Relaxed structures from a DFT study of an O vacancy in a stack of monoclinic HfO2(010) between TiN(001) electrodes with 7.5 more O per nm²

They can include metastable forms and reference structures, such as a clean host or a free molecule. Learned potentials proposed many of the starting structures, and made any amorphous part.

A periodic cell (Hf56N60O127Ti60), relaxed in r2SCAN:
303
Lattice="10.59 0 0 3.6134 10.0883 0 0.1705 -0.6816 30.7804" pbc="T T T"
Ti 1.563 4.195 0.092
Ti 3.933 5.911 0.136
Ti 12.809 8.466 0.07
Ti 3.308 1.689 0.176
N 10.119 4.636 0.204
N 8.343 7.23 0.162
N 10.725 8.861 0.246
N 9.548 0.402 0.343
N 1.217 2.147 0.307
N 7.743 2.991 0.293
N 3.626 3.812 0.293
N 5.992 5.351 0.261
N 12.465 6.36 0.27
N 4.282 7.984 0.319
N 6.594 9.713 0.341
N 5.327 1.372 0.35
Ti 8.345 7.197 2.089
Ti 10.052 4.684 2.188
Ti 9.481 0.46 2.332
N 7.418 0.874 2.269
Ti 5.38 1.299 2.331
N 3.292 1.716 2.342
Ti 1.2 2.142 2.34
Ti 7.731 2.965 2.274
N 12.134 4.247 2.269
N 8.055 5.1 2.273
Ti 6.026 5.493 2.268
N 3.938 5.921 2.286
Ti 12.436 6.354 2.304
N 10.382 6.763 2.346
Ti 4.284 8.02 2.344
N 12.775 8.443 2.317
Ti 10.684 8.875 2.28
N 8.663 9.271 2.345
Ti 6.622 9.656 2.338
N 0.947 0.029 2.356
N 9.774 2.568 2.372
N 5.681 3.393 2.37
Ti 3.651 3.817 2.362
N 6.326 7.58 2.374
Ti 12.112 4.267 4.415
N 10.085 4.673 4.44
Ti 3.931 5.928 4.449
Ti 12.753 8.43 4.444
Ti 0.933 0.042 4.484
N 9.467 0.462 4.466
Ti 7.413 0.88 4.47
N 5.361 1.298 4.481
Ti 3.31 1.723 4.451
N 1.238 2.149 4.459
Ti 9.76 2.599 4.456
N 7.728 2.993 4.477
Ti 5.698 3.41 4.487
N 3.611 3.826 4.463
Ti 8.059 5.086 4.477
N 6.004 5.495 4.463
N 12.443 6.353 4.466
Ti 10.381 6.769 4.452
N 8.36 7.176 4.484
Ti 6.336 7.588 4.508
N 4.248 8.026 4.465
N 10.715 8.852 4.454
Ti 8.678 9.251 4.476
N 6.616 9.704 4.477
N 12.778 8.435 6.547
N 8.675 9.27 6.546
N 0.943 0.049 6.592
Ti 9.457 0.46 6.596
Ti 5.344 1.295 6.645
N 3.283 1.748 6.571
Ti 1.224 2.205 6.602
N 9.775 2.583 6.574
N 5.67 3.412 6.611
Ti 3.581 3.842 6.566
N 12.119 4.273 6.551
N 8.062 5.08 6.557
Ti 6.008 5.508 6.62
N 3.924 5.933 6.627
N 10.397 6.738 6.633
Ti 4.212 8.024 6.571
Ti 6.647 9.706 6.614
N 7.405 0.879 6.686
Ti 7.756 2.978 6.668
Ti 12.433 6.34 6.651
N 6.316 7.604 6.668
Ti 10.718 8.866 6.693
Ti 10.092 4.658 6.827
Ti 8.39 7.162 6.785
N 9.493 0.371 8.587
N 5.209 1.428 8.6
N 1.235 2.193 8.589
N 3.562 3.909 8.593
N 4.232 8.033 8.637
N 10.84 8.786 8.6
N 6.6 9.728 8.62
N 7.705 2.993 8.68
N 5.983 5.509 8.678
N 12.46 6.398 8.694
N 8.322 7.054 8.72
Ti 0.917 0.08 8.762
N 10.111 4.66 8.779
Ti 5.664 3.398 8.891
Ti 3.93 5.914 8.873
Ti 6.251 7.645 8.879
Ti 7.507 0.818 9.008
Ti 3.179 1.937 9.16
Ti 12.822 8.381 9.237
Ti 10.384 6.869 9.289
Ti 12.154 4.138 9.448
Ti 9.696 2.602 9.496
Ti 8 5.093 9.558
Ti 8.335 9.828 9.677
O 6.449 0.331 10.475
O 1.079 0.384 10.52
O 8.661 1.282 10.615
O 2.741 3.053 10.676
O 5.585 3.284 10.681
O 3.759 0.836 10.789
O 10.903 3.084 10.819
O 3.929 5.862 10.83
O 11.321 7.813 10.816
O 6.061 7.926 10.819
O 9.328 6.179 10.871
O 8.618 3.73 10.982
O 11.97 5.297 10.999
O 13.654 8.401 11.008
O 6.911 5.516 11.074
O 8.548 8.601 11.117
Hf 4.813 9.109 11.908
Hf 10.271 4.712 11.96
Hf 5.178 4.761 11.966
Hf 10.264 9.155 12.032
Hf 12.864 6.796 12.095
Hf 7.582 7.067 12.175
Hf 2.98 1.95 12.355
Hf 8.307 2.116 12.377
O 6.793 0.866 13.027
O 1.472 0.773 13.052
O 4.425 3.27 13.276
O 11.363 5.882 13.307
O 6.092 5.972 13.318
O 9.734 3.298 13.428
O 6.351 8.428 13.405
O 11.661 8.357 13.409
O 1.833 3.237 13.522
O 7.071 3.352 13.493
O 3.467 5.703 13.455
O 8.739 5.75 13.478
O 3.678 8.251 13.463
O 9.025 8.294 13.511
O 9.38 0.832 13.629
O 4.109 0.821 13.692
Hf 11.024 1.935 14.41
Hf 5.71 1.969 14.4
Hf 4.922 7.014 14.533
Hf 10.242 6.976 14.533
Hf 3.065 4.211 14.868
Hf 8.357 4.24 14.9
Hf 7.596 9.271 14.881
Hf 12.889 9.259 14.854
O 0.383 0.235 15.582
O 5.695 0.261 15.59
O 4.716 5.319 15.677
O 9.998 5.323 15.709
O 1.64 2.832 16.007
O 4.289 2.842 15.958
O 9.584 2.839 15.992
O 6.937 2.852 15.992
O 6.143 7.912 15.977
O 11.446 7.911 15.975
O 3.487 7.89 16.062
O 8.787 7.897 16.072
O 12.685 5.337 16.272
O 7.385 5.355 16.301
O 3.03 0.253 16.37
O 8.333 0.257 16.36
Hf 5.723 4.244 17.039
Hf 11.02 4.225 17.044
Hf 10.212 9.295 17.046
Hf 4.906 9.291 17.056
Hf 3.028 1.975 17.46
Hf 8.327 1.976 17.467
Hf 7.499 7.043 17.49
Hf 12.794 7.012 17.492
O 1.305 0.921 18.166
O 6.606 0.916 18.184
O 5.807 5.947 18.226
O 11.103 5.944 18.219
O 4.454 3.354 18.513
O 9.752 3.358 18.513
O 1.813 3.36 18.624
O 7.102 3.368 18.626
O 3.641 8.417 18.579
O 6.295 8.415 18.622
O 8.948 8.436 18.578
O 11.598 8.402 18.63
O 3.155 5.946 18.941
O 8.468 5.978 18.927
O 3.96 0.915 18.99
O 9.223 0.924 19.013
Hf 5.66 1.965 19.62
Hf 10.973 1.966 19.632
Hf 4.863 7.025 19.646
Hf 10.172 7.041 19.646
Hf 8.384 4.289 20.029
Hf 3.081 4.232 20.066
Hf 7.57 9.275 20.098
Hf 12.874 9.28 20.097
O 0.396 0.241 20.757
O 4.767 5.328 20.813
O 10.095 5.328 20.808
O 5.704 0.288 20.85
O 1.636 2.829 21.14
O 6.927 2.851 21.135
O 9.57 2.889 21.122
O 6.136 7.884 21.132
O 4.29 2.859 21.184
O 3.485 7.891 21.247
O 8.787 7.907 21.217
O 11.419 7.923 21.159
O 7.418 5.304 21.51
O 12.705 5.282 21.521
O 3.009 0.246 21.569
O 8.422 0.233 21.71
Hf 11.019 4.197 22.216
Hf 5.701 4.28 22.252
Hf 4.914 9.276 22.267
Hf 10.224 9.27 22.307
Hf 8.205 2.068 22.506
Hf 3.041 1.961 22.667
Hf 7.525 7.025 22.673
Hf 12.811 6.98 22.675
O 1.274 0.9 23.401
O 11.145 5.838 23.46
O 5.853 5.925 23.475
O 6.832 0.85 23.577
O 9.73 2.993 23.642
O 4.469 3.347 23.695
O 7.067 3.366 23.746
O 6.314 8.408 23.739
O 8.965 8.37 23.748
O 1.823 3.356 23.775
O 11.606 8.337 23.802
O 3.63 8.43 23.806
O 8.55 5.847 23.993
O 4.011 0.89 24.102
O 3.244 5.948 24.061
Hf 10.146 6.942 24.842
Hf 5.652 1.982 24.906
Hf 11.089 2.036 24.937
Hf 4.901 7.053 24.875
Hf 8.272 4.238 25.232
Hf 3.068 4.265 25.22
Hf 12.775 9.038 25.407
Hf 7.465 9.318 25.351
O 10.63 0.33 25.861
O 5.444 0.344 26.181
O 9.542 2.9 26.175
O 6.051 8.06 26.232
O 6.915 2.858 26.312
O 4.293 3 26.283
O 9.79 5.448 26.261
O 4.513 5.547 26.284
O 11.416 7.805 26.304
O 8.765 7.923 26.299
O 1.642 2.849 26.352
O 12.467 5.278 26.433
O 7.186 5.351 26.445
O 3.486 7.945 26.502
O 8.075 0.247 26.556
O 2.727 0.443 26.615
Hf 10.182 9.123 27.347
Hf 4.859 9.375 27.409
Hf 10.967 4.184 27.625
Hf 8.324 2.024 27.683
Hf 5.703 4.439 27.688
Hf 2.825 6.406 27.836
Hf 8.291 6.513 27.817
Hf 3.177 2.12 27.852
O 10.001 2.634 28.591
O 4.96 2.774 28.712
O 11.668 5.715 28.692
O 6.597 5.95 28.766
O 9.963 7.499 28.752
O 0.547 0.394 28.946
O 1.927 3.3 28.903
O 7.288 3.388 28.89
O 9.265 5.051 28.883
O 4.091 5.29 28.899
O 7.697 8.168 28.918
O 5.242 8.262 29.01
O 6.342 -0.141 29.106
O 13.043 7.925 29.055
O 3.315 0.719 29.18
O 8.572 0.724 29.165
Ti 10.566 6.194 30.198
Ti 6.391 7.235 30.246
Ti 10.056 1.611 30.254
Ti 8.912 8.644 30.282
Ti 1.105 -0.635 30.517
Ti 5.796 2.748 30.472
Ti 8.225 4.277 30.457
Ti 7.563 0.239 30.681

A periodic cell (Hf56N60O127Ti60, net moment 0.9 μB), relaxed in r2SCAN:
303
Lattice="10.59 0 0 3.6134 10.0883 0 0.1705 -0.6816 30.7804" pbc="T T T"
Ti 1.572 4.197 0.061
Ti 3.919 5.928 0.101
Ti 12.808 8.469 0.054
Ti 3.312 1.699 0.169
N 10.121 4.653 0.201
N 8.344 7.226 0.157
N 10.729 8.864 0.245
N 9.55 0.402 0.343
N 5.332 1.386 0.35
N 1.224 2.157 0.309
N 7.741 3 0.296
N 3.624 3.822 0.292
N 5.99 5.363 0.26
N 12.467 6.362 0.266
N 4.28 7.982 0.321
N 6.595 9.716 0.342
Ti 8.348 7.199 2.079
Ti 10.055 4.689 2.174
Ti 9.483 0.463 2.327
N 7.42 0.879 2.271
Ti 5.382 1.305 2.323
N 3.295 1.721 2.346
Ti 1.203 2.149 2.335
Ti 7.731 2.971 2.264
N 12.134 4.252 2.272
N 8.056 5.105 2.274
Ti 6.023 5.498 2.258
N 3.938 5.925 2.288
Ti 12.439 6.355 2.303
Ti 4.282 8.02 2.342
N 12.775 8.445 2.319
Ti 10.687 8.877 2.272
N 8.666 9.274 2.348
Ti 6.623 9.66 2.329
N 0.949 0.033 2.356
N 9.776 2.574 2.375
N 5.682 3.4 2.373
Ti 3.652 3.826 2.359
N 10.382 6.766 2.354
N 6.328 7.584 2.376
Ti 12.112 4.269 4.421
N 10.086 4.676 4.441
Ti 12.754 8.434 4.446
Ti 0.934 0.046 4.483
N 9.468 0.465 4.466
Ti 7.415 0.883 4.472
N 5.363 1.301 4.481
Ti 3.312 1.725 4.453
N 1.239 2.152 4.459
Ti 9.76 2.603 4.457
N 7.73 2.996 4.478
Ti 5.699 3.413 4.487
N 3.612 3.83 4.461
Ti 8.059 5.09 4.479
N 6.005 5.499 4.464
Ti 3.932 5.93 4.454
N 12.445 6.355 4.465
Ti 10.382 6.771 4.452
N 8.36 7.179 4.486
Ti 6.339 7.59 4.505
N 4.25 8.028 4.466
N 10.716 8.855 4.453
Ti 8.68 9.254 4.477
N 6.617 9.706 4.477
N 12.78 8.436 6.547
N 8.676 9.272 6.546
N 0.945 0.05 6.593
Ti 9.46 0.461 6.6
N 3.285 1.749 6.57
Ti 1.226 2.207 6.607
N 9.777 2.585 6.575
N 5.671 3.415 6.613
Ti 3.584 3.845 6.568
N 12.12 4.274 6.552
N 8.064 5.082 6.556
Ti 6.008 5.51 6.623
N 3.925 5.936 6.627
N 10.397 6.739 6.635
Ti 4.212 8.024 6.573
Ti 6.647 9.707 6.619
N 7.406 0.881 6.687
Ti 5.345 1.298 6.651
Ti 7.756 2.98 6.673
Ti 12.435 6.341 6.653
N 6.319 7.605 6.666
Ti 10.72 8.868 6.697
Ti 10.094 4.66 6.833
Ti 8.392 7.163 6.795
N 9.495 0.368 8.588
N 5.209 1.431 8.602
N 1.24 2.193 8.591
N 3.562 3.911 8.596
N 4.234 8.033 8.639
N 10.845 8.787 8.601
N 6.602 9.725 8.621
N 7.706 2.995 8.682
N 5.983 5.511 8.678
N 12.46 6.395 8.698
N 8.323 7.05 8.723
Ti 0.918 0.079 8.77
N 10.116 4.66 8.783
Ti 5.665 3.4 8.897
Ti 3.934 5.915 8.886
Ti 6.249 7.647 8.898
Ti 7.509 0.818 9.013
Ti 3.177 1.944 9.165
Ti 12.822 8.377 9.247
Ti 10.385 6.867 9.295
Ti 9.698 2.606 9.506
Ti 12.156 4.148 9.46
Ti 8.001 5.093 9.572
Ti 8.335 9.831 9.691
O 6.45 0.327 10.476
O 1.081 0.38 10.522
O 8.66 1.286 10.613
O 2.743 3.05 10.68
O 5.586 3.288 10.681
O 3.758 0.837 10.791
O 10.907 3.085 10.823
O 3.938 5.862 10.828
O 11.323 7.812 10.815
O 6.062 7.926 10.817
O 9.333 6.176 10.873
O 8.623 3.729 10.983
O 11.976 5.297 11.008
O 13.655 8.402 11.008
O 6.912 5.518 11.077
O 8.549 8.595 11.116
Hf 4.815 9.108 11.922
Hf 10.276 4.711 11.974
Hf 5.177 4.759 11.981
Hf 10.266 9.15 12.041
Hf 12.866 6.803 12.116
Hf 7.586 7.063 12.192
Hf 2.98 1.947 12.367
Hf 8.309 2.111 12.386
O 6.795 0.859 13.028
O 1.473 0.767 13.056
O 4.427 3.262 13.276
O 11.366 5.881 13.315
O 6.096 5.97 13.322
O 9.736 3.292 13.43
O 3.473 5.689 13.447
O 6.353 8.426 13.4
O 11.667 8.351 13.404
O 1.832 3.232 13.522
O 7.071 3.347 13.49
O 8.741 5.741 13.473
O 3.678 8.235 13.456
O 9.027 8.285 13.509
O 9.383 0.826 13.627
O 4.11 0.814 13.69
Hf 11.023 1.932 14.421
Hf 5.709 1.963 14.408
Hf 4.921 7.007 14.547
Hf 10.24 6.97 14.547
Hf 3.063 4.203 14.878
Hf 8.356 4.231 14.909
Hf 7.595 9.268 14.893
Hf 12.887 9.257 14.865
O 0.382 0.227 15.581
O 5.693 0.253 15.588
O 4.716 5.308 15.675
O 9.997 5.313 15.708
O 1.641 2.828 16.005
O 4.291 2.834 15.957
O 6.938 2.847 15.988
O 9.586 2.832 15.993
O 6.144 7.907 15.974
O 11.447 7.908 15.971
O 3.486 7.882 16.054
O 8.786 7.887 16.069
O 7.386 5.349 16.298
O 12.684 5.333 16.268
O 3.03 0.25 16.368
O 8.329 0.254 16.351
Hf 5.725 4.235 17.048
Hf 11.022 4.216 17.054
Hf 4.909 9.284 17.063
Hf 10.212 9.289 17.054
Hf 3.034 1.969 17.472
Hf 8.329 1.968 17.477
Hf 7.504 7.028 17.503
Hf 12.797 7.006 17.497
O 1.312 0.915 18.166
O 6.609 0.912 18.181
O 5.803 5.944 18.217
O 11.103 5.938 18.213
O 4.461 3.348 18.514
O 9.755 3.351 18.52
O 1.818 3.358 18.619
O 7.107 3.361 18.629
O 3.642 8.405 18.568
O 6.294 8.407 18.616
O 8.944 8.42 18.571
O 11.594 8.398 18.616
O 3.156 5.938 18.939
O 8.457 5.955 18.936
O 3.961 0.914 18.986
O 9.238 0.912 18.991
Hf 5.675 1.964 19.64
Hf 10.976 1.963 19.638
Hf 4.862 7.017 19.649
Hf 10.164 7.026 19.647
Hf 3.089 4.227 20.074
Hf 8.386 4.255 20.062
Hf 7.566 9.274 20.095
Hf 12.864 9.275 20.093
O 0.392 0.236 20.751
O 5.687 0.267 20.815
O 4.786 5.313 20.806
O 10.094 5.312 20.799
O 1.651 2.832 21.131
O 9.589 2.855 21.145
O 6.132 7.882 21.128
O 11.42 7.9 21.14
O 4.304 2.848 21.185
O 6.955 2.828 21.156
O 3.485 7.89 21.235
O 8.783 7.898 21.212
O 7.429 5.301 21.521
O 12.725 5.29 21.52
O 3.011 0.241 21.571
O 8.376 0.233 21.646
Hf 11.03 4.209 22.215
Hf 5.727 4.257 22.248
Hf 4.907 9.274 22.259
Hf 10.216 9.27 22.283
Hf 8.277 2.017 22.6
Hf 3.04 1.958 22.667
Hf 7.519 7.028 22.677
Hf 12.812 6.992 22.676
O 1.266 0.906 23.381
O 6.727 0.865 23.505
O 5.856 5.916 23.478
O 11.15 5.863 23.451
O 9.743 3.185 23.647
O 4.474 3.351 23.694
O 6.307 8.411 23.738
O 8.955 8.388 23.745
O 1.818 3.348 23.764
O 7.085 3.348 23.763
O 3.64 8.424 23.79
O 11.602 8.368 23.769
O 8.546 5.886 24.009
O 3.976 0.909 24.132
O 3.242 5.943 24.059
Hf 10.162 6.976 24.828
Hf 5.652 1.983 24.894
Hf 11.012 2.018 24.88
Hf 4.891 7.056 24.867
Hf 3.048 4.25 25.195
Hf 8.278 4.261 25.215
Hf 12.794 9.162 25.347
Hf 7.472 9.314 25.342
O 10.7 0.347 25.951
O 5.462 0.346 26.167
O 9.524 2.932 26.191
O 6.059 8.054 26.23
O 1.612 2.829 26.331
O 6.891 2.885 26.328
O 4.281 3.015 26.284
O 9.793 5.478 26.267
O 4.49 5.563 26.298
O 8.775 7.935 26.302
O 11.435 7.863 26.262
O 12.454 5.274 26.412
O 7.179 5.368 26.437
O 3.483 7.976 26.47
O 8.075 0.291 26.576
O 2.769 0.424 26.648
Hf 10.201 9.134 27.327
Hf 4.872 9.368 27.393
Hf 10.966 4.175 27.58
Hf 8.314 2.048 27.677
Hf 5.694 4.445 27.66
Hf 3.168 2.12 27.825
Hf 2.823 6.428 27.779
Hf 8.291 6.516 27.794
O 10.004 2.637 28.594
O 4.952 2.79 28.708
O 11.671 5.71 28.669
O 9.966 7.5 28.746
O 6.595 5.951 28.76
O 1.925 3.299 28.9
O 7.275 3.395 28.908
O 9.259 5.053 28.875
O 4.072 5.314 28.896
O 7.697 8.168 28.915
O 0.562 0.387 28.963
O 13.041 7.921 29.049
O 5.244 8.258 29.024
O 6.348 -0.148 29.109
O 3.333 0.738 29.188
O 8.573 0.736 29.166
Ti 10.072 1.601 30.228
Ti 10.576 6.191 30.159
Ti 6.388 7.224 30.232
Ti 8.914 8.645 30.261
Ti 8.233 4.295 30.446
Ti 1.116 -0.642 30.522
Ti 5.803 2.766 30.454
Ti 7.564 0.244 30.672

A periodic cell (Hf56N60O127Ti60), relaxed in HSE06:
303
Lattice="10.59 0 0 3.6134 10.0883 0 0.1705 -0.6816 30.7804" pbc="T T T"
Ti 1.584 4.134 0.126
Ti 12.874 8.461 0.106
Ti 3.299 1.685 0.217
N 10.129 4.483 0.245
Ti 3.924 5.917 0.183
N 8.404 7.308 0.177
N 1.25 2.136 0.335
N 7.729 2.962 0.314
N 3.631 3.802 0.326
N 6.032 5.278 0.29
N 12.524 6.353 0.316
N 4.301 7.978 0.34
N 10.737 8.863 0.259
N 9.548 0.4 0.366
N 5.331 1.35 0.378
N 6.627 9.715 0.358
Ti 8.379 7.202 2.066
Ti 10.04 4.663 2.152
Ti 9.513 0.451 2.345
N 7.436 0.853 2.27
Ti 5.399 1.262 2.325
Ti 7.724 2.908 2.338
N 1.558 4.233 2.281
N 8.084 5.091 2.26
Ti 6.062 5.509 2.269
N 3.965 5.903 2.285
Ti 12.459 6.317 2.324
N 12.798 8.429 2.336
Ti 10.716 8.898 2.315
N 0.964 0.021 2.353
N 3.312 1.709 2.364
Ti 1.209 2.147 2.392
N 9.802 2.54 2.392
N 5.693 3.37 2.385
Ti 3.721 3.806 2.398
N 10.401 6.727 2.373
N 6.356 7.561 2.374
Ti 4.296 7.991 2.378
N 8.685 9.265 2.369
Ti 6.636 9.622 2.386
Ti 12.109 4.237 4.411
N 10.107 4.654 4.433
Ti 3.954 5.914 4.445
Ti 10.403 6.75 4.447
Ti 12.769 8.406 4.446
Ti 0.955 0.043 4.477
N 9.482 0.443 4.468
Ti 7.433 0.869 4.476
N 5.387 1.285 4.486
Ti 3.347 1.689 4.456
N 1.26 2.127 4.466
Ti 9.761 2.606 4.454
N 7.75 2.991 4.478
Ti 5.735 3.387 4.487
N 3.624 3.809 4.46
Ti 8.079 5.074 4.478
N 6.029 5.473 4.457
N 12.461 6.343 4.463
N 8.378 7.164 4.482
Ti 6.382 7.593 4.505
N 4.275 8.016 4.462
N 10.736 8.823 4.453
Ti 8.693 9.226 4.484
N 6.639 9.695 4.475
N 3.306 1.734 6.547
Ti 3.625 3.839 6.534
N 12.133 4.262 6.543
N 8.086 5.076 6.516
Ti 4.203 7.997 6.519
N 12.809 8.417 6.531
N 8.698 9.256 6.535
N 0.964 0.03 6.582
Ti 9.499 0.464 6.586
Ti 1.245 2.218 6.569
N 9.803 2.564 6.553
Ti 7.762 2.937 6.626
N 5.684 3.401 6.596
Ti 6.018 5.524 6.595
N 3.943 5.924 6.627
Ti 12.454 6.286 6.595
N 10.413 6.71 6.612
Ti 10.758 8.875 6.644
Ti 6.663 9.672 6.573
N 7.424 0.857 6.701
Ti 5.349 1.276 6.678
N 6.343 7.581 6.66
Ti 10.105 4.631 6.829
Ti 8.435 7.136 6.811
N 9.52 0.367 8.562
N 5.193 1.443 8.576
N 1.28 2.191 8.559
N 3.564 3.9 8.561
N 6.007 5.488 8.649
N 4.264 8.023 8.611
N 10.907 8.753 8.563
N 6.623 9.718 8.598
Ti 0.947 0.055 8.729
N 7.715 3.001 8.65
N 12.46 6.358 8.688
N 8.341 7 8.688
N 10.131 4.628 8.757
Ti 3.927 5.921 8.838
Ti 5.719 3.403 8.856
Ti 6.219 7.637 8.859
Ti 7.561 0.738 8.957
Ti 3.166 1.996 9.119
Ti 12.898 8.357 9.169
Ti 10.477 6.888 9.261
Ti 12.149 4.175 9.42
Ti 9.679 2.611 9.505
Ti 8.018 5.135 9.539
Ti 8.292 9.867 9.696
O 6.46 0.282 10.398
O 1.084 0.364 10.477
O 8.657 1.289 10.583
O 2.72 3.064 10.638
O 5.599 3.3 10.632
O 3.754 0.876 10.765
O 10.892 3.088 10.784
O 3.918 5.853 10.798
O 9.331 6.175 10.824
O 11.303 7.798 10.822
O 6.052 7.923 10.795
O 8.622 3.729 10.956
O 11.959 5.288 10.976
O 6.925 5.523 11.04
O 13.658 8.385 10.962
O 8.527 8.612 11.085
Hf 10.254 4.721 11.936
Hf 5.178 4.767 11.919
Hf 4.799 9.111 11.881
Hf 10.251 9.155 12.001
Hf 12.852 6.801 12.065
Hf 7.569 7.078 12.154
Hf 2.955 1.975 12.338
Hf 8.296 2.121 12.351
O 1.446 0.79 13.015
O 6.765 0.882 12.972
O 4.417 3.285 13.242
O 11.343 5.902 13.273
O 6.069 5.989 13.273
O 9.723 3.303 13.408
O 3.448 5.72 13.446
O 3.658 8.26 13.438
O 6.334 8.437 13.385
O 11.637 8.374 13.401
O 1.826 3.239 13.522
O 7.07 3.346 13.485
O 8.728 5.757 13.459
O 9.003 8.296 13.482
O 9.356 0.848 13.625
O 4.082 0.844 13.68
Hf 11.007 1.939 14.4
Hf 5.695 1.976 14.378
Hf 4.905 7.02 14.51
Hf 10.227 6.985 14.513
Hf 12.874 9.267 14.842
Hf 3.059 4.227 14.858
Hf 8.351 4.246 14.887
Hf 7.581 9.286 14.864
O 0.369 0.241 15.567
O 5.684 0.267 15.562
O 4.71 5.327 15.657
O 9.991 5.33 15.689
O 4.278 2.857 15.945
O 1.627 2.846 16.002
O 6.925 2.865 15.981
O 9.571 2.854 15.985
O 6.128 7.925 15.96
O 11.431 7.92 15.965
O 3.473 7.903 16.05
O 8.771 7.915 16.057
O 12.675 5.343 16.269
O 7.375 5.36 16.292
O 3.015 0.26 16.362
O 8.316 0.262 16.354
Hf 11.008 4.236 17.039
Hf 5.713 4.254 17.031
Hf 4.895 9.299 17.048
Hf 10.197 9.306 17.036
Hf 3.011 1.983 17.453
Hf 8.31 1.982 17.461
Hf 12.778 7.02 17.485
Hf 7.484 7.05 17.479
O 1.295 0.928 18.162
O 6.592 0.926 18.175
O 5.795 5.957 18.216
O 11.091 5.954 18.212
O 4.439 3.357 18.506
O 9.738 3.361 18.509
O 1.799 3.361 18.624
O 7.088 3.37 18.622
O 3.627 8.419 18.575
O 6.281 8.416 18.616
O 8.933 8.438 18.57
O 11.582 8.405 18.627
O 3.141 5.957 18.942
O 8.454 5.988 18.924
O 3.947 0.924 18.987
O 9.214 0.931 19.008
Hf 5.642 1.971 19.62
Hf 10.956 1.971 19.632
Hf 4.847 7.029 19.645
Hf 10.154 7.049 19.645
Hf 8.37 4.302 20.029
Hf 3.066 4.243 20.067
Hf 7.553 9.286 20.098
Hf 12.859 9.29 20.098
O 0.373 0.25 20.764
O 5.68 0.294 20.848
O 4.749 5.334 20.812
O 10.076 5.335 20.807
O 1.617 2.844 21.145
O 6.907 2.866 21.137
O 9.551 2.905 21.126
O 6.118 7.899 21.132
O 4.271 2.874 21.19
O 8.768 7.921 21.22
O 11.401 7.936 21.162
O 3.466 7.905 21.255
O 7.399 5.31 21.518
O 12.687 5.288 21.532
O 2.987 0.255 21.575
O 8.391 0.246 21.704
Hf 11.003 4.207 22.223
Hf 5.683 4.289 22.261
Hf 4.899 9.285 22.277
Hf 10.208 9.28 22.313
Hf 8.182 2.079 22.51
Hf 3.019 1.967 22.677
Hf 7.505 7.029 22.681
Hf 12.789 6.985 22.687
O 1.261 0.908 23.415
O 11.118 5.85 23.466
O 5.828 5.936 23.48
O 6.81 0.864 23.576
O 9.712 2.987 23.652
O 4.45 3.351 23.709
O 6.294 8.409 23.746
O 1.804 3.362 23.793
O 7.049 3.375 23.754
O 11.588 8.344 23.809
O 3.609 8.43 23.82
O 8.946 8.369 23.755
O 8.52 5.856 24.02
O 3.988 0.901 24.122
O 3.214 5.957 24.09
Hf 5.633 1.993 24.921
Hf 10.115 6.949 24.859
Hf 4.874 7.054 24.89
Hf 11.078 2.048 24.958
Hf 3.051 4.269 25.25
Hf 8.254 4.242 25.258
Hf 12.755 9.039 25.425
Hf 7.437 9.327 25.367
O 10.608 0.336 25.877
O 5.419 0.351 26.191
O 9.539 2.916 26.191
O 6.008 8.088 26.233
O 6.92 2.853 26.317
O 4.287 3.007 26.308
O 9.768 5.458 26.294
O 4.497 5.552 26.314
O 11.372 7.83 26.305
O 8.735 7.929 26.323
O 1.638 2.857 26.37
O 7.18 5.347 26.493
O 12.457 5.279 26.477
O 3.453 7.951 26.533
O 8.056 0.248 26.581
O 2.715 0.445 26.662
Hf 10.152 9.144 27.354
Hf 4.831 9.388 27.437
Hf 8.329 2.027 27.702
Hf 10.96 4.194 27.677
Hf 5.703 4.456 27.745
Hf 3.182 2.124 27.885
Hf 2.829 6.394 27.875
Hf 8.294 6.497 27.855
O 10.002 2.63 28.604
O 4.967 2.785 28.749
O 11.675 5.716 28.745
O 9.981 7.505 28.749
O 6.598 5.976 28.81
O 1.926 3.296 28.937
O 7.302 3.385 28.905
O 9.272 5.06 28.949
O 4.104 5.293 28.936
O 7.723 8.192 28.938
O 0.564 0.412 28.988
O 5.253 8.296 29.039
O 6.362 -0.159 29.144
O 13.065 7.909 29.103
O 3.353 0.742 29.225
O 8.583 0.731 29.191
Ti 10.542 6.352 30.164
Ti 6.374 7.303 30.242
Ti 10.084 1.599 30.275
Ti 8.87 8.708 30.317
Ti 5.776 2.739 30.516
Ti 8.229 4.167 30.512
Ti 1.113 -0.606 30.576
Ti 7.596 0.23 30.695
